Relaxed structures from a DFT study of these cases:
- cleavage on the (311) plane of MgAl2O4 (Fd-3m)
- the (311) surface of MgAl2O4 (Fd-3m); a cut that shares one atomic plane's atoms between the two sides, with O outermost on both sides

They can include metastable forms, forms that only their symmetry keeps from distorting, and reference structures, such as a clean host or a free molecule. Many lattices were held, and may come from another functional. Learned potentials proposed many of the starting structures, and made any amorphous part.

A slab (24 Al, 12 Mg and 48 O atoms), relaxed in r2SCAN with the first 25 atoms held:
84
Lattice="5.7114 0 0 2.8557 9.4712 0 0 0 28.2" pbc="T T F"
O 1.273 3.06 12.206
O 4.438 3.06 12.206
O 2.856 7.936 12.272
O 5.711 7.843 12.47
Mg 2.856 6.027 12.61
Al 5.711 4.305 12.914
Al 4.284 9.041 12.914
Al 7.139 9.041 12.914
Mg 2.856 2.583 13.219
O 5.711 0.768 13.358
O 2.856 0.674 13.556
O 4.438 5.55 13.622
O 6.984 5.55 13.622
Al 5.711 6.888 14.132
O 4.438 8.226 14.642
O 6.984 8.226 14.642
O 5.711 3.631 14.708
O 2.856 3.537 14.906
Mg 5.711 1.722 15.045
Al 2.856 0 15.349
Al 1.428 4.736 15.349
Al 4.284 4.736 15.349
Mg 2.856 7.749 15.654
O 5.711 5.934 15.793
O 2.856 5.84 15.991
O 2.856 2.348 7.035
O 5.711 7.122 7.375
O 2.856 7.014 7.641
Mg 5.711 5.314 7.752
Al 4.341 8.071 8.137
Al 7.082 8.071 8.137
Al 2.856 3.492 8.222
Mg 5.711 1.664 8.301
O 5.711 9.224 8.525
O 2.856 9.277 8.574
O 1.553 4.657 8.691
O 4.158 4.657 8.691
Al 2.856 6.057 9.238
O 4.118 7.329 9.831
O 7.304 7.329 9.831
O 2.856 2.767 9.897
O 5.711 2.668 9.957
Mg 2.856 0.812 10.115
Al 1.419 3.864 10.523
Al 4.292 3.864 10.523
Al 2.856 8.601 10.517
Mg 5.711 6.887 10.838
O 2.856 5.068 10.872
O 5.711 4.962 11.079
O 1.264 0.387 11.151
O 4.447 0.387 11.151
Al 5.711 1.698 11.731
O 1.589 1.23 16.007
O 4.122 1.23 16.007
Al 2.856 2.572 16.632
O 1.576 3.918 17.04
O 4.136 3.918 17.04
O 5.711 8.756 17.085
O 2.856 8.692 17.339
Mg 5.711 6.874 17.555
Al 1.417 0.395 17.741
Al 4.294 0.395 17.741
Al 2.856 5.163 17.8
Mg 5.711 3.489 18.091
O 2.856 1.535 18.212
O 5.711 1.568 18.304
O 4.12 6.419 18.525
O 7.303 6.419 18.525
Al 2.856 7.751 19.141
O 2.856 4.37 19.483
O 4.132 9.165 19.534
O 7.291 9.165 19.534
O 5.711 4.611 19.676
Mg 2.856 0.835 20.133
Al 5.711 0.987 20.066
Al 4.133 5.452 20.233
Al 7.289 5.452 20.233
O 2.856 6.714 20.669
O 1.275 2.005 20.905
O 4.437 2.005 20.905
Al 5.711 3.482 21.267
Mg 2.856 3.306 21.357
O 1.376 4.503 21.748
O 4.336 4.503 21.748

A slab (24 Al, 12 Mg and 48 O atoms), relaxed in r2SCAN with the first 23 atoms held:
84
Lattice="5.7114 0 0 2.8557 9.4712 0 0 0 28.1" pbc="T T F"
O 2.856 7.936 12.206
O 5.711 7.843 12.404
Mg 2.856 6.027 12.544
Al 5.711 4.305 12.848
Al 4.284 9.041 12.848
Al 7.139 9.041 12.848
Mg 2.856 2.583 13.153
O 5.711 0.768 13.292
O 2.856 0.674 13.49
O 4.438 5.55 13.556
O 6.984 5.55 13.556
Al 5.711 6.888 14.066
O 5.711 3.631 14.642
O 4.438 8.226 14.576
O 6.984 8.226 14.576
O 2.856 3.537 14.84
Mg 5.711 1.722 14.979
Al 2.856 0 15.283
Al 1.428 4.736 15.283
Al 4.284 4.736 15.283
Mg 2.856 7.749 15.588
O 5.711 5.934 15.727
O 2.856 5.84 15.925
O 1.304 0.205 6.422
O 7.104 9.237 6.353
Al 2.877 0.671 6.817
O 3.531 2.321 7.031
Mg 5.464 1.013 7.115
O 5.62 7.148 7.365
O 2.832 6.975 7.536
Mg 5.761 5.371 7.786
Al 7.102 8.11 7.818
Al 4.207 8.216 7.856
Al 3.015 3.463 8.204
O 1.621 4.549 8.54
O 5.661 9.356 8.464
O 4.203 4.69 8.682
O 8.497 9.291 8.656
Al 2.88 6.112 9.151
O 7.274 7.305 9.722
O 4.097 7.371 9.747
O 2.885 2.748 9.842
O 5.717 2.713 10.005
Mg 2.849 0.815 10.099
Al 1.414 3.845 10.424
Al 2.825 8.619 10.354
Al 4.333 3.876 10.465
Mg 5.688 6.93 10.692
O 2.848 5.05 10.819
O 5.724 5.011 11.077
O 1.277 0.389 11.156
O 4.418 0.386 11.161
Al 5.715 1.712 11.569
O 1.274 3.075 12.187
O 4.444 3.081 12.195
O 4.125 1.249 16.032
O 1.573 1.276 16.06
Al 2.856 2.6 16.494
O 1.6 3.916 17.037
O 4.139 3.915 17.066
O 5.681 8.815 17.105
O 2.911 8.741 17.321
Mg 5.708 6.906 17.367
Al 4.247 0.404 17.668
Al 2.859 5.149 17.692
Al 1.434 0.49 17.755
Mg 5.761 3.525 18.097
O 2.852 1.639 18.247
O 7.296 6.369 18.341
O 4.116 6.44 18.369
O 5.632 1.578 18.455
Al 2.827 7.682 18.924
O 7.215 8.906 19.314
O 2.852 4.483 19.627
O 4.068 9.222 19.687
O 5.662 4.489 19.797
Mg 3.362 2.645 19.871
Al 5.421 0.689 20.022
Al 7.066 5.71 20.064
Al 4.327 5.754 20.079
O 2.83 6.759 20.557
Mg 5.757 8.679 20.565
O 5.707 6.756 20.737
O 4.215 1.367 21.028

A slab (24 Al, 12 Mg and 48 O atoms), relaxed in r2SCAN with the first 25 atoms held:
84
Lattice="5.7114 0 0 2.8557 9.4712 0 0 0 28.2" pbc="T T F"
O 1.273 3.06 12.206
O 4.438 3.06 12.206
O 2.856 7.936 12.272
O 5.711 7.843 12.47
Mg 2.856 6.027 12.61
Al 5.711 4.305 12.914
Al 4.284 9.041 12.914
Al 7.139 9.041 12.914
Mg 2.856 2.583 13.219
O 5.711 0.768 13.358
O 2.856 0.674 13.556
O 4.438 5.55 13.622
O 6.984 5.55 13.622
Al 5.711 6.888 14.132
O 4.438 8.226 14.642
O 6.984 8.226 14.642
O 5.711 3.631 14.708
O 2.856 3.537 14.906
Mg 5.711 1.722 15.045
Al 2.856 0 15.349
Al 1.428 4.736 15.349
Al 4.284 4.736 15.349
Mg 2.856 7.749 15.654
O 5.711 5.934 15.793
O 2.856 5.84 15.991
O 4.39 2.96 7.204
O 5.718 7 7.475
Mg 5.66 5.069 7.642
O 2.882 7.009 7.65
Al 7.097 8.011 8.124
Al 4.36 8.053 8.14
Al 3.154 3.613 8.2
Mg 5.234 1.664 8.354
O 5.761 9.277 8.399
O 1.645 4.542 8.525
O 2.864 9.289 8.575
O 4.209 4.868 8.909
Al 2.885 6.092 9.287
O 2.941 2.721 9.768
O 7.309 7.332 9.837
O 4.128 7.408 9.866
O 5.724 2.663 9.989
Mg 2.811 0.767 10.103
Al 1.423 3.816 10.474
Al 2.854 8.63 10.511
Al 4.318 3.897 10.557
Mg 5.716 6.867 10.836
O 2.797 5.031 10.891
O 4.432 0.394 11.135
O 5.74 4.959 11.102
O 1.259 0.399 11.166
Al 5.712 1.71 11.729
O 1.59 1.233 16.006
O 4.122 1.233 16.007
Al 2.856 2.575 16.63
O 1.577 3.921 17.042
O 4.135 3.921 17.042
O 5.711 8.76 17.087
O 2.856 8.697 17.339
Mg 5.711 6.877 17.552
Al 1.417 0.401 17.74
Al 4.294 0.401 17.74
Al 2.856 5.168 17.799
Mg 5.711 3.495 18.091
O 2.856 1.541 18.21
O 5.712 1.575 18.302
O 4.12 6.426 18.525
O 7.303 6.426 18.525
Al 2.856 7.762 19.14
O 2.856 4.38 19.484
O 4.131 9.176 19.535
O 7.292 9.176 19.535
O 5.711 4.621 19.675
Mg 2.856 0.85 20.131
Al 5.712 1 20.064
Al 4.134 5.465 20.231
Al 7.289 5.465 20.231
O 2.856 6.727 20.667
O 1.275 2.022 20.902
O 4.438 2.022 20.902
Al 5.711 3.499 21.264
Mg 2.856 3.322 21.357
O 1.374 4.521 21.749
O 4.337 4.521 21.75

A slab (24 Al, 12 Mg and 48 O atoms), relaxed in r2SCAN with the first 22 atoms held:
84
Lattice="5.7114 0 0 2.8557 9.4712 0 0 0 27.1" pbc="T T F"
O 1.273 3.06 12.14
O 4.438 3.06 12.14
O 2.856 7.936 12.206
O 5.711 7.843 12.404
Mg 2.856 6.027 12.544
Al 5.711 4.305 12.848
Al 4.284 9.041 12.848
Al 7.139 9.041 12.848
Mg 2.856 2.583 13.153
O 5.711 0.768 13.292
O 2.856 0.674 13.49
O 4.438 5.55 13.556
O 6.984 5.55 13.556
Al 5.711 6.888 14.066
O 5.711 3.631 14.642
O 4.438 8.226 14.576
O 6.984 8.226 14.576
O 2.856 3.537 14.84
Mg 5.711 1.722 14.979
Al 2.856 0 15.283
Al 1.428 4.736 15.283
Al 4.284 4.736 15.283
O 4.336 9.271 6.44
O 7.086 9.271 6.44
Mg 5.711 0.999 6.83
Al 2.855 0.823 6.92
O 1.581 2.302 7.272
O 4.13 2.302 7.272
O 2.855 7.066 7.522
Mg 5.711 3.475 8.044
Al 4.134 8.327 7.959
Al 7.288 8.327 7.959
Al 2.855 3.322 8.112
O 5.711 9.173 8.513
O 1.58 4.617 8.646
O 4.131 4.617 8.646
O 2.855 9.409 8.708
Al 2.855 6.027 9.047
O 4.121 7.36 9.665
O 7.301 7.361 9.665
O 2.855 2.739 9.866
O 5.711 2.772 9.956
Mg 2.856 0.822 10.101
Al 1.438 3.912 10.436
Al 4.273 3.912 10.436
Al 2.855 8.611 10.392
Mg 5.711 6.904 10.639
O 2.855 5.088 10.846
O 5.711 5.021 11.108
O 1.28 0.383 11.151
O 4.432 0.383 11.151
Al 5.711 1.733 11.539
Mg 2.845 7.742 15.558
O 5.71 5.919 15.747
O 2.846 5.829 15.948
O 1.586 1.243 16.029
O 4.139 1.269 16.057
Al 2.856 2.593 16.498
O 4.113 3.903 17.039
O 1.572 3.898 17.068
O 5.743 8.806 17.097
O 2.799 8.728 17.309
Mg 5.712 6.899 17.38
Al 1.464 0.39 17.661
Al 2.85 5.132 17.702
Al 4.281 0.476 17.753
Mg 5.664 3.518 18.106
O 2.863 1.624 18.245
O 4.126 6.35 18.347
O 7.304 6.426 18.375
O 5.797 1.566 18.459
Al 2.883 7.666 18.918
O 4.211 8.884 19.3
O 2.857 4.467 19.634
O 7.356 9.207 19.683
O 5.758 4.479 19.811
Mg 2.364 2.621 19.873
Al 0.299 0.664 20.017
Al 4.357 5.703 20.073
Al 7.095 5.746 20.088
O 2.88 6.748 20.559
Mg 5.66 8.685 20.573
O 5.716 6.755 20.738
O 1.531 1.313 21.021

A slab (24 Al, 12 Mg and 48 O atoms), relaxed in r2SCAN with the first 22 atoms held:
84
Lattice="5.7114 0 0 2.8557 9.4712 0 0 0 27.1" pbc="T T F"
O 1.273 3.06 12.14
O 4.438 3.06 12.14
O 2.856 7.936 12.206
O 5.711 7.843 12.404
Mg 2.856 6.027 12.544
Al 5.711 4.305 12.848
Al 4.284 9.041 12.848
Al 7.139 9.041 12.848
Mg 2.856 2.583 13.153
O 5.711 0.768 13.292
O 2.856 0.674 13.49
O 4.438 5.55 13.556
O 6.984 5.55 13.556
Al 5.711 6.888 14.066
O 5.711 3.631 14.642
O 4.438 8.226 14.576
O 6.984 8.226 14.576
O 2.856 3.537 14.84
Mg 5.711 1.722 14.979
Al 2.856 0 15.283
Al 1.428 4.736 15.283
Al 4.284 4.736 15.283
O 4.312 9.252 6.348
O 4.409 0.229 6.422
Al 2.83 0.683 6.81
O 2.172 2.332 7.015
Mg 5.96 1.032 7.124
O 5.801 7.162 7.353
O 2.877 6.986 7.528
Mg 5.659 5.386 7.773
Al 4.318 8.121 7.808
Al 7.214 8.228 7.847
Al 2.693 3.474 8.184
O 4.087 4.562 8.523
O 5.759 9.366 8.457
O 1.506 4.7 8.667
O 2.925 9.296 8.654
Al 2.83 6.119 9.142
O 4.149 7.308 9.714
O 7.324 7.374 9.742
O 2.826 2.752 9.814
O 5.703 2.715 9.967
Mg 2.862 0.822 10.093
Al 2.886 8.616 10.348
Al 4.296 3.846 10.401
Al 1.376 3.878 10.441
Mg 5.733 6.932 10.687
O 2.862 5.053 10.81
O 5.699 5.011 11.073
O 1.292 0.379 11.154
O 4.434 0.385 11.15
Al 5.709 1.71 11.54
Mg 2.845 7.744 15.555
O 5.71 5.918 15.746
O 2.846 5.829 15.947
O 1.585 1.244 16.029
O 4.138 1.271 16.058
Al 2.855 2.593 16.498
O 4.112 3.904 17.039
O 1.571 3.899 17.068
O 5.742 8.807 17.097
O 2.797 8.728 17.307
Mg 5.709 6.901 17.379
Al 1.463 0.391 17.66
Al 2.847 5.132 17.702
Al 4.279 0.477 17.753
Mg 5.662 3.519 18.106
O 2.862 1.626 18.244
O 4.123 6.35 18.346
O 7.301 6.426 18.373
O 5.796 1.567 18.46
Al 2.88 7.666 18.916
O 4.208 8.883 19.297
O 2.854 4.468 19.634
O 7.355 9.208 19.682
O 5.754 4.48 19.812
Mg 2.364 2.621 19.874
Al 0.299 0.663 20.018
Al 4.353 5.706 20.072
Al 7.091 5.748 20.087
O 2.876 6.749 20.558
Mg 5.656 8.689 20.573
O 5.712 6.757 20.738
O 1.537 1.307 21.02

A slab (24 Al, 12 Mg and 48 O atoms), relaxed in r2SCAN with the first 22 atoms held:
84
Lattice="5.7114 0 0 2.8557 9.4712 0 0 0 27.1" pbc="T T F"
O 1.273 3.06 12.14
O 4.438 3.06 12.14
O 2.856 7.936 12.206
O 5.711 7.843 12.404
Mg 2.856 6.027 12.544
Al 5.711 4.305 12.848
Al 4.284 9.041 12.848
Al 7.139 9.041 12.848
Mg 2.856 2.583 13.153
O 5.711 0.768 13.292
O 2.856 0.674 13.49
O 4.438 5.55 13.556
O 6.984 5.55 13.556
Al 5.711 6.888 14.066
O 5.711 3.631 14.642
O 4.438 8.226 14.576
O 6.984 8.226 14.576
O 2.856 3.537 14.84
Mg 5.711 1.722 14.979
Al 2.856 0 15.283
Al 1.428 4.736 15.283
Al 4.284 4.736 15.283
O 4.376 9.351 6.249
Al 2.483 1.093 6.977
O 3.874 2.246 7.177
O 1.429 2.475 7.381
O 5.704 7.116 7.419
O 2.798 7.025 7.529
Al 4.225 8.195 7.599
Mg 5.731 5.268 7.725
Mg 5.521 1.73 8.099
Al 2.795 3.397 8.098
Al 7.083 8.072 8.099
O 5.808 9.431 8.36
O 4.121 4.655 8.625
O 2.808 9.303 8.603
O 1.601 4.742 8.7
Al 2.897 6.084 9.145
O 2.845 2.762 9.837
O 4.105 7.352 9.762
O 7.292 7.362 9.787
O 5.685 2.682 9.943
Mg 2.86 0.825 10.082
Al 1.42 3.891 10.411
Al 4.28 3.876 10.41
Al 2.891 8.611 10.359
Mg 5.682 6.891 10.7
O 2.872 5.058 10.863
O 1.284 0.392 11.139
O 4.434 0.388 11.145
O 5.71 4.983 11.073
Al 5.706 1.721 11.571
Mg 2.845 7.743 15.556
O 5.71 5.919 15.747
O 2.846 5.829 15.947
O 1.587 1.245 16.028
O 4.139 1.272 16.055
Al 2.856 2.595 16.498
O 4.113 3.905 17.039
O 1.572 3.901 17.069
O 5.745 8.81 17.096
O 2.8 8.733 17.306
Mg 5.712 6.903 17.379
Al 1.466 0.393 17.661
Al 2.85 5.135 17.704
Al 4.282 0.481 17.751
Mg 5.664 3.523 18.108
O 2.865 1.628 18.243
O 4.126 6.355 18.345
O 7.305 6.432 18.374
O 5.799 1.571 18.459
Al 2.883 7.672 18.917
O 4.212 8.889 19.297
O 2.86 4.473 19.632
O 7.36 9.211 19.682
O 5.759 4.487 19.813
Mg 2.369 2.628 19.871
Al 0.303 0.669 20.017
Al 4.358 5.713 20.072
Al 7.095 5.755 20.088
O 2.88 6.754 20.559
Mg 5.659 8.697 20.574
O 5.716 6.766 20.736
O 1.542 1.313 21.018
